Relaxed point defects in SrBe2N2 (I4/mcm)

Each is one defect in a periodic cell, named by the atoms that it adds and removes. Nearby atoms may have rearranged, and its site needn't be the most stable one. Unless it was free, the lattice is the bulk crystal's, which may come from another functional.

One N vacancy (Be32N31Sr16, charge +3), loosely relaxed in r2SCAN:
79
Lattice="5.5977 5.5977 -7.5647 5.5977 5.5977 7.5647 5.5977 -5.5977 -7.5647" pbc="T T T"
N 10.262 1.87 -11.361
Be 11.912 2.1 -11.422
N 9.351 -0.934 -11.317
Be 9.113 0.716 -11.342
Sr 8.434 2.881 -9.584
Sr 13.973 2.805 -9.469
N 6.575 -3.728 -7.567
Be 6.114 -2.271 -7.568
Be 9.492 -0.623 -7.564
N 9.307 0.887 -7.568
Be 7.786 1.079 -7.565
N 6.481 1.794 -7.566
N 12.104 1.834 -7.566
Be 10.488 2.094 -7.565
Be 6.281 3.517 -7.566
Be 11.888 3.496 -7.565
N 10.228 3.7 -7.564
N 7.433 4.64 -7.565
N 13.04 4.639 -7.566
Be 9.099 4.854 -7.566
Be 14.686 4.857 -7.564
Sr 13.969 2.812 -5.661
Sr 5.583 5.567 -5.658
Sr 11.214 5.57 -5.666
Sr 5.525 0.075 -5.582
Sr 8.431 2.876 -5.547
Be 4.902 -2.082 -3.854
N 6.552 -1.852 -3.941
Be 7.697 -0.703 -3.853
N 3.749 -0.933 -3.809
N 9.351 -0.934 -3.814
Be 3.509 0.71 -3.778
Be 9.113 0.717 -3.792
N 7.459 0.947 -3.814
N 4.656 1.862 -3.784
N 10.263 1.87 -3.77
Be 6.313 2.094 -3.778
Be 4.896 3.515 -3.787
N 6.55 3.744 -3.781
N 9.347 4.664 -3.759
Be 7.698 4.897 -3.782
Be 9.106 6.308 -3.786
N 7.459 6.541 -3.817
N 10.253 7.46 -3.785
Be 11.91 7.692 -3.789
Be 11.912 2.099 -3.707
Be 10.499 3.515 -3.712
Be 13.294 4.895 -3.715
N 13.056 6.545 -3.75
N 12.149 3.745 -3.622
Sr 2.876 2.72 -1.979
Sr 5.684 5.634 -2.019
Sr 11.113 5.677 -1.985
Sr 5.607 -0.025 -1.9
Sr 8.366 2.787 -1.908
Be 2.11 0.685 -0.002
Be 7.669 0.695 0
N 3.741 0.899 0.001
N 9.322 0.914 0
N 6.525 1.846 -0.001
Be 4.889 2.021 0
Be 10.429 2.022 0.001
Be 6.31 3.484 -0.002
N 4.594 3.664 0.001
N 10.253 3.763 -0.001
N 7.434 4.642 -0.001
Be 9.073 4.901 -0.001
Be 7.653 6.299 -0.002
N 9.308 6.531 0.001
Be 10.428 7.682 -0.001
N 10.246 9.316 -0.001
Sr 8.365 2.782 1.906
Sr 2.871 2.73 1.976
Sr 5.681 5.633 2.016
Be 4.896 3.514 3.784
N 6.55 3.744 3.777
Be 7.698 4.896 3.784
N 7.459 6.541 3.814
Sr 5.586 5.566 5.657

One N vacancy (Be32N31Sr16, charge +1), relaxed in r2SCAN:
79
Lattice="5.5977 5.5977 -7.5647 5.5977 5.5977 7.5647 5.5977 -5.5977 -7.5647" pbc="T T T"
N 9.343 -0.94 -11.353
Be 9.107 0.71 -11.355
Be 11.906 2.087 -11.355
N 10.253 1.86 -11.343
Sr 8.402 2.816 -9.495
Sr 13.99 2.8 -9.453
N 6.571 -3.705 -7.565
Be 6.279 -2.123 -7.566
Be 9.195 -0.681 -7.566
Be 7.722 0.801 -7.566
N 9.314 0.915 -7.564
N 6.529 1.829 -7.567
N 12.122 1.847 -7.566
Be 10.487 2.087 -7.565
Be 6.304 3.509 -7.566
Be 11.903 3.504 -7.567
N 10.244 3.719 -7.565
N 7.451 4.658 -7.566
N 13.052 4.658 -7.566
Be 9.107 4.874 -7.565
Be 14.709 4.883 -7.564
Sr 13.989 2.803 -5.677
Sr 5.594 5.589 -5.67
Sr 11.202 5.587 -5.676
Sr 5.562 0.034 -5.622
Sr 8.397 2.817 -5.637
Be 4.89 -2.089 -3.793
N 6.542 -1.863 -3.809
N 3.741 -0.941 -3.792
N 9.343 -0.94 -3.777
Be 7.687 -0.713 -3.792
Be 3.507 0.706 -3.784
Be 9.107 0.71 -3.778
N 7.453 0.938 -3.775
N 4.653 1.858 -3.783
N 10.253 1.86 -3.788
Be 6.31 2.086 -3.769
Be 11.905 2.087 -3.773
Be 4.889 3.51 -3.797
Be 10.488 3.509 -3.775
N 6.542 3.734 -3.783
N 12.14 3.735 -3.758
N 9.339 4.657 -3.775
Be 7.687 4.885 -3.781
Be 13.285 4.885 -3.774
Be 9.104 6.304 -3.782
N 7.453 6.532 -3.791
N 13.051 6.536 -3.789
N 10.25 7.455 -3.783
Be 11.907 7.684 -3.796
Sr 5.6 -0.008 -1.89
Sr 2.838 2.758 -1.946
Sr 8.395 2.797 -1.896
Sr 5.612 5.597 -1.928
Sr 11.159 5.633 -1.944
Be 2.102 0.711 -0.002
Be 7.684 0.713 -0.001
N 3.748 0.926 0
N 9.348 0.946 -0.001
N 6.535 1.862 -0.001
Be 4.886 2.074 0
Be 10.489 2.089 0
Be 6.313 3.504 -0.001
N 4.631 3.731 0
N 10.291 3.771 0.001
N 7.459 4.647 0
Be 9.112 4.899 0.001
Be 7.677 6.304 -0.003
N 9.326 6.541 0
Be 10.47 7.682 0
N 10.257 9.329 -0.001
Sr 2.836 2.765 1.944
Sr 8.392 2.796 1.893
Sr 5.613 5.594 1.927
Be 4.889 3.51 3.794
N 6.542 3.734 3.781
Be 7.687 4.884 3.781
N 7.453 6.532 3.789
Sr 5.593 5.594 5.669

One Sr vacancy (Be32N32Sr15, charge -2), relaxed in r2SCAN:
79
Lattice="5.5977 5.5977 -7.5647 5.5977 5.5977 7.5647 5.5977 -5.5977 -7.5647" pbc="T T T"
Be 9.165 0.675 -11.354
Be 11.869 2.024 -11.354
N 9.31 -0.963 -11.197
N 10.228 1.886 -11.197
Sr 11.192 0 -9.496
Sr 8.387 2.786 -9.462
Sr 13.988 2.804 -9.463
N 6.563 -3.71 -7.728
N 7.481 4.637 -7.726
Be 6.306 -2.092 -7.606
N 7.444 -0.926 -7.575
Be 6.273 3.569 -7.569
N 10.265 3.743 -7.576
Be 9.102 4.885 -7.602
Be 14.765 4.918 -7.565
Be 9.101 -0.712 -7.542
Be 7.683 0.725 -7.536
N 9.333 0.944 -7.519
N 6.538 1.873 -7.521
N 12.145 1.865 -7.519
Be 10.485 2.089 -7.542
Be 11.919 3.511 -7.533
N 13.064 4.66 -7.518
Sr 5.598 0 -5.679
Sr 8.331 2.859 -5.677
Sr 11.195 5.596 -5.679
Be 4.886 -2.094 -3.756
N 6.536 -1.877 -3.839
N 3.749 -0.926 -3.782
N 9.333 -0.947 -3.837
Be 7.682 -0.729 -3.822
Be 3.511 0.724 -3.824
Be 9.102 0.709 -3.815
N 7.444 0.922 -3.784
N 4.657 1.871 -3.835
N 10.243 1.865 -3.84
Be 6.307 2.09 -3.751
Be 11.903 2.09 -3.81
Be 10.47 3.512 -3.827
Be 4.921 3.568 -3.789
N 12.123 3.743 -3.782
N 9.326 4.661 -3.839
Be 7.625 4.918 -3.788
Be 13.287 4.885 -3.752
Be 9.1 6.308 -3.754
N 13.062 6.531 -3.835
N 10.264 7.449 -3.784
Be 11.918 7.681 -3.821
N 6.562 3.707 -3.628
N 7.48 6.556 -3.632
Sr 5.592 0.002 -1.896
Sr 11.191 0 -1.86
Sr 2.812 2.784 -1.897
Sr 8.407 2.803 -1.897
Sr 11.191 5.601 -1.897
N 9.311 0.958 -0.16
N 10.23 9.304 -0.159
Be 2.029 0.677 -0.007
Be 7.69 0.709 -0.039
N 3.729 0.933 0.044
N 6.527 1.851 -0.009
Be 10.52 2.025 -0.002
Be 4.873 2.083 0.031
Be 6.305 3.505 0.021
N 4.645 3.73 0.047
N 10.254 3.722 0.044
N 7.457 4.65 0.043
Be 9.108 4.87 0.033
Be 7.689 6.306 0.02
N 9.347 6.52 -0.006
Be 10.485 7.687 -0.036
Sr 2.738 2.735 1.887
Sr 8.452 2.74 1.886
Sr 5.6 5.594 1.885
Sr 8.453 8.453 1.887
Be 4.887 3.505 3.75
N 6.547 3.731 3.727
N 7.458 6.542 3.729
Be 7.689 4.886 3.752

One Be vacancy (Be31N32Sr16, charge -2), loosely relaxed in r2SCAN:
79
Lattice="5.5977 5.5977 -7.5647 5.5977 5.5977 7.5647 5.5977 -5.5977 -7.5647" pbc="T T T"
Sr 11.199 0.006 -13.276
N 9.332 -0.938 -11.344
Be 9.103 0.706 -11.349
N 10.251 1.858 -11.335
Be 11.906 2.078 -11.327
Sr 11.192 0.009 -9.457
Sr 8.407 2.796 -9.457
Sr 8.21 -2.753 -9.263
N 6.542 -3.953 -7.564
N 7.564 -0.829 -7.565
Be 9.153 -0.643 -7.565
Be 7.758 0.756 -7.568
N 9.424 1.02 -7.569
N 6.542 1.846 -7.566
N 12.183 1.931 -7.564
Be 10.55 2.149 -7.565
Be 6.334 3.479 -7.565
Be 11.958 3.562 -7.565
N 10.323 3.777 -7.565
N 7.536 4.551 -7.562
N 13.085 4.693 -7.563
Be 9.163 4.864 -7.562
Be 14.728 4.908 -7.563
Sr 8.204 -2.752 -5.867
Sr 5.647 -0.195 -5.869
Sr 11.196 0.01 -5.671
Sr 8.403 2.795 -5.671
Sr 11.198 5.627 -5.649
Be 4.88 -2.088 -3.764
N 6.534 -1.87 -3.773
N 9.332 -0.939 -3.786
Be 7.682 -0.718 -3.793
Be 3.511 0.712 -3.782
Be 9.103 0.706 -3.781
N 7.454 0.928 -3.785
N 4.648 1.854 -3.778
N 10.251 1.858 -3.792
Be 6.294 2.064 -3.816
Be 11.906 2.078 -3.798
Be 10.478 3.51 -3.8
N 6.53 3.724 -3.784
N 12.132 3.728 -3.786
N 9.329 4.649 -3.831
Be 7.675 4.873 -3.78
Be 13.28 4.88 -3.767
Be 9.108 6.309 -3.784
N 13.052 6.527 -3.777
N 10.246 7.451 -3.785
N 3.731 -0.948 -3.733
Be 4.866 3.496 -3.747
N 7.444 6.523 -3.731
Be 11.892 7.661 -3.744
Sr 5.595 0.03 -1.915
Sr 11.192 0.007 -1.851
Sr 8.407 2.795 -1.852
Sr 8.431 8.395 -1.914
Sr 11.24 5.405 -1.697
Be 2.099 0.599 0
Be 7.71 0.735 -0.001
N 3.758 0.916 0
N 9.361 0.956 -0.002
N 6.548 1.885 0.001
Be 4.879 2.089 0.001
Be 10.619 2.219 0.002
Be 6.278 3.536 -0.002
N 4.642 3.737 -0.001
N 10.035 3.734 0.003
N 7.347 4.74 0
Be 8.995 4.893 0.002
Be 7.667 6.363 -0.001
N 9.321 6.548 0
Be 10.489 7.673 0.001
N 10.276 9.338 0.002
Sr 8.4 2.797 1.855
Sr 8.426 8.395 1.915
Be 4.866 3.496 3.745
N 7.445 6.523 3.733
N 6.53 3.724 3.784
Be 7.674 4.874 3.784

One interstitial Sr atom (Be32N32Sr17, charge +2), relaxed in r2SCAN:
81
Lattice="5.5977 5.5977 -7.5647 5.5977 5.5977 7.5647 5.5977 -5.5977 -7.5647" pbc="T T T"
Sr 11.128 -0.027 -13.191
Be 9.11 0.702 -11.355
Be 11.9 2.089 -11.357
N 9.333 -0.938 -11.339
N 10.24 1.865 -11.344
Sr 8.398 -2.571 -9.459
Sr 8.392 2.575 -9.459
N 6.55 -3.75 -7.597
Be 6.307 -2.092 -7.578
N 7.455 -0.938 -7.579
Be 9.112 -0.703 -7.564
Be 7.676 0.702 -7.565
N 9.333 0.938 -7.579
N 6.546 1.864 -7.574
N 12.126 1.87 -7.57
Be 10.48 2.093 -7.577
Be 11.897 3.513 -7.579
N 10.236 3.75 -7.595
N 13.049 4.663 -7.578
Be 14.692 4.878 -7.565
Be 6.311 3.515 -7.509
N 7.463 4.672 -7.336
Be 9.139 4.849 -7.227
Sr 5.663 -0.023 -5.726
Sr 11.125 0.024 -5.727
Sr 13.965 2.862 -5.726
Sr 8.417 -2.735 -5.627
Sr 8.364 2.734 -5.627
Sr 11.262 5.625 -5.626
Be 3.541 0.747 -4.124
N 3.726 -0.925 -4.015
Be 4.878 -2.082 -3.846
N 6.533 -1.853 -3.778
N 9.334 -0.936 -3.775
Be 7.691 -0.719 -3.786
Be 9.094 0.718 -3.789
N 7.451 0.935 -3.774
N 4.638 1.848 -3.756
N 10.253 1.852 -3.777
Be 6.299 2.085 -3.773
Be 11.908 2.081 -3.845
Be 4.882 3.504 -3.775
Be 10.484 3.508 -3.794
N 6.528 3.727 -3.78
N 12.144 3.731 -3.78
N 9.339 4.658 -3.831
Be 7.682 4.885 -3.826
Be 13.274 4.895 -3.787
Be 9.105 6.31 -3.829
N 7.449 6.537 -3.83
N 13.051 6.535 -3.773
N 10.259 7.468 -3.782
Be 11.905 7.69 -3.771
Sr 2.793 -0.002 -1.894
Sr 5.816 0.001 -1.895
Sr 10.965 -0.003 -1.894
Sr 8.395 2.841 -1.894
Sr 5.635 5.597 -1.894
Sr 11.149 5.6 -1.894
Sr 8.398 8.354 -1.894
Be 7.693 0.719 -0.001
N 9.336 0.935 -0.013
N 6.533 1.852 -0.012
Be 10.487 2.085 -0.012
Be 6.302 3.507 0.005
N 4.642 3.73 -0.009
N 10.258 3.728 -0.007
N 7.448 4.657 0.043
Be 9.104 4.884 0.042
Be 7.681 6.31 0.039
N 9.338 6.536 0.043
Be 10.484 7.686 0.005
N 10.254 9.342 -0.01
Be 4.878 2.08 0.058
N 3.725 0.924 0.228
Be 2.05 0.747 0.332
Sr 8.414 2.733 1.839
Be 7.648 4.85 3.442
N 7.463 6.523 3.549
Be 4.89 3.513 3.79
N 6.55 3.75 3.811

One interstitial Be atom (Be33N32Sr16, charge +2), relaxed in r2SCAN:
81
Lattice="5.5977 5.5977 -7.5647 5.5977 5.5977 7.5647 5.5977 -5.5977 -7.5647" pbc="T T T"
Sr 11.184 0.014 -13.223
N 9.35 -0.922 -11.399
Be 9.098 0.714 -11.398
Be 11.881 2.109 -11.365
N 10.218 1.898 -11.339
Sr 8.398 -2.605 -9.458
Sr 8.394 2.605 -9.459
N 7.507 4.714 -8.094
Be 6.326 3.53 -7.748
Be 9.159 4.828 -7.7
N 6.569 1.897 -7.58
Be 6.291 -2.075 -7.51
N 7.437 -0.923 -7.517
Be 9.097 -0.715 -7.518
Be 7.689 0.714 -7.521
N 9.349 0.921 -7.516
N 12.141 1.853 -7.533
Be 10.493 2.075 -7.506
Be 11.915 3.498 -7.512
N 13.065 4.645 -7.522
Be 14.704 4.891 -7.521
N 6.525 -3.726 -7.447
N 10.26 3.726 -7.444
Sr 8.375 -2.788 -5.656
Sr 5.604 0.024 -5.694
Sr 8.408 2.79 -5.656
Sr 11.204 5.58 -5.659
N 4.663 1.872 -3.907
N 6.5 -1.828 -3.776
N 9.32 -0.952 -3.83
Be 7.681 -0.705 -3.828
Be 9.106 0.706 -3.831
N 7.468 0.953 -3.829
N 10.288 1.828 -3.776
Be 6.317 2.099 -3.841
Be 4.896 3.523 -3.845
Be 10.505 3.489 -3.803
N 6.544 3.744 -3.82
N 12.168 3.699 -3.774
N 9.346 4.65 -3.805
Be 7.685 4.888 -3.795
Be 13.288 4.884 -3.83
Be 9.102 6.307 -3.8
N 7.441 6.545 -3.805
N 13.035 6.52 -3.834
N 10.242 7.451 -3.824
Be 11.89 7.673 -3.844
Be 3.563 0.768 -3.653
Be 4.863 -2.066 -3.607
Be 11.926 2.066 -3.605
N 3.681 -0.884 -3.261
Be 2.793 -0.001 -1.895
Sr 5.786 0.002 -1.893
Sr 10.997 -0.002 -1.895
Sr 8.393 2.816 -1.894
Sr 5.608 5.593 -1.894
Sr 11.174 5.6 -1.894
Sr 8.4 8.381 -1.895
N 3.68 0.882 -0.527
Be 4.861 2.065 -0.178
Be 2.027 0.769 -0.137
Be 7.68 0.705 0.041
N 9.319 0.951 0.043
N 6.499 1.827 -0.013
Be 6.281 3.488 0.013
N 4.618 3.699 -0.014
N 10.241 3.744 0.033
N 7.44 4.649 0.018
Be 9.1 4.888 0.01
Be 7.684 6.306 0.007
N 9.344 6.544 0.017
Be 10.503 7.706 0.016
N 10.287 9.367 -0.012
Be 10.468 2.099 0.055
Sr 8.366 2.789 1.868
Sr 5.586 5.573 1.871
Sr 8.416 8.405 1.869
Be 4.871 3.499 3.72
N 6.525 3.726 3.655
Be 7.626 4.827 3.913
N 7.509 6.479 4.306
